Relaxed surfaces of Bi26Mg32In (P-31m)

Miller indices refer to the conventional cell with roughly a = 8.1 Å, c = 29.9 Å. A slab's termination, or an adsorbate's site, needn't be the most stable one. Unless it was free, the lattice is the bulk crystal's, which may come from another functional.

A (0001) slab with Cl added as an adsorbate (26 Bi, 1 Cl, 1 In and 32 Mg atoms), relaxed in r2SCAN with the first 31 atoms held:
60
Lattice="8.1415 0 0 -4.0707 7.0507 0 0 0 44.305" pbc="T T F"
Bi 4.071 2.35 6.633
Bi 2.344 0.063 7.718
Bi 6.915 1.998 7.718
Bi 2.953 4.989 7.718
Mg 1.481 2.621 8.865
Mg -2.541 4.458 8.865
Mg 1.06 7.022 8.865
Mg 2.551 0.055 10.729
Mg 6.819 2.182 10.729
Mg 2.843 4.814 10.729
Bi 1.368 2.462 11.836
Bi -2.622 4.634 11.836
Bi 1.254 7.005 11.836
Mg 0 0 13.501
Mg 4.071 2.35 13.472
Mg 0 4.7 13.49
Bi 2.669 0.011 15.132
Bi 6.798 2.306 15.132
Bi 2.745 4.734 15.132
Mg 1.376 2.398 16.21
Mg -2.682 4.66 16.21
Mg 1.306 7.043 16.21
Mg 2.627 0.008 18.138
Mg 6.821 2.271 18.138
Mg 2.764 4.771 18.138
Bi 1.397 2.431 19.208
Bi -2.664 4.626 19.208
Bi 1.267 7.045 19.208
In 0 0 20.902
Mg 4.071 2.35 20.905
Mg 0 4.7 20.9
Bi 6.712 2.46 22.695
Bi 2.607 4.612 22.695
Bi 2.796 0.021 22.763
Mg 5.333 4.787 23.648
Mg 5.51 0.02 23.655
Mg 1.274 2.279 23.702
Mg 6.706 2.421 25.61
Mg 2.595 4.681 25.602
Mg 2.742 0.032 25.686
Bi 5.322 4.759 26.716
Bi 5.461 0.026 26.831
Bi 1.303 2.41 26.847
Mg 0.034 0.092 28.101
Mg 4.07 2.447 28.147
Mg -0.661 4.055 28.746
Mg 0.947 6.606 29.849
Bi -1.903 6.691 30.113
Bi 6.119 2.083 30.392
Bi 2.037 3.965 30.38
Mg 4.795 4.545 31.354
Mg 0.62 1.676 31.536
Bi 1.73 5.742 32.9
Mg -1.217 6.623 32.931
Mg 6.067 2.337 33.328
Mg 2.637 3.112 33.824
Bi 4.989 4.955 34.345
Cl 4.121 1.238 34.417
Bi 0.372 1.38 34.501
Bi -0.137 4.396 35.056

A (0001) slab (26 Bi, 1 In and 32 Mg atoms), relaxed in r2SCAN with the first 31 atoms held:
59
Lattice="8.1415 0 0 -4.0707 7.0507 0 0 0 44.305" pbc="T T F"
Bi 4.071 2.35 6.633
Bi 2.344 0.063 7.718
Bi 6.915 1.998 7.718
Bi 2.953 4.989 7.718
Mg 1.481 2.621 8.865
Mg -2.541 4.458 8.865
Mg 1.06 7.022 8.865
Mg 2.551 0.055 10.729
Mg 6.819 2.182 10.729
Mg 2.843 4.814 10.729
Bi 1.368 2.462 11.836
Bi -2.622 4.634 11.836
Bi 1.254 7.005 11.836
Mg 0 0 13.501
Mg 4.071 2.35 13.472
Mg 0 4.7 13.49
Bi 2.669 0.011 15.132
Bi 6.798 2.306 15.132
Bi 2.745 4.734 15.132
Mg 1.376 2.398 16.21
Mg -2.682 4.66 16.21
Mg 1.306 7.043 16.21
Mg 2.627 0.008 18.138
Mg 6.821 2.271 18.138
Mg 2.764 4.771 18.138
Bi 1.397 2.431 19.208
Bi -2.664 4.626 19.208
Bi 1.267 7.045 19.208
In 0 0 20.902
Mg 4.071 2.35 20.905
Mg 0 4.7 20.9
Bi 2.804 0.01 22.593
Bi 6.732 2.43 22.592
Bi 2.673 4.621 22.59
Mg 1.305 2.284 23.662
Mg -2.751 4.784 23.662
Mg 1.444 7.046 23.66
Mg 2.768 0.016 25.588
Mg 6.751 2.4 25.587
Mg 2.695 4.657 25.586
Bi 1.324 2.323 26.671
Bi -2.727 4.754 26.671
Bi 1.404 7.046 26.67
Mg 0.001 0.013 28.299
Mg 4.072 2.365 28.307
Mg 0.001 4.716 28.333
Bi 2.822 0.069 29.968
Bi 6.693 2.434 29.965
Bi 2.707 4.608 29.968
Mg 1.227 2.259 31.066
Mg -2.739 4.888 31.067
Mg 1.521 7.012 31.07
Mg 3.011 0.054 32.942
Mg 6.61 2.61 32.939
Mg 2.596 4.451 32.942
Bi 1.118 2.087 34.076
Bi -2.838 5.072 34.077
Bi 1.724 7.008 34.082
Bi 0.001 4.721 35.17
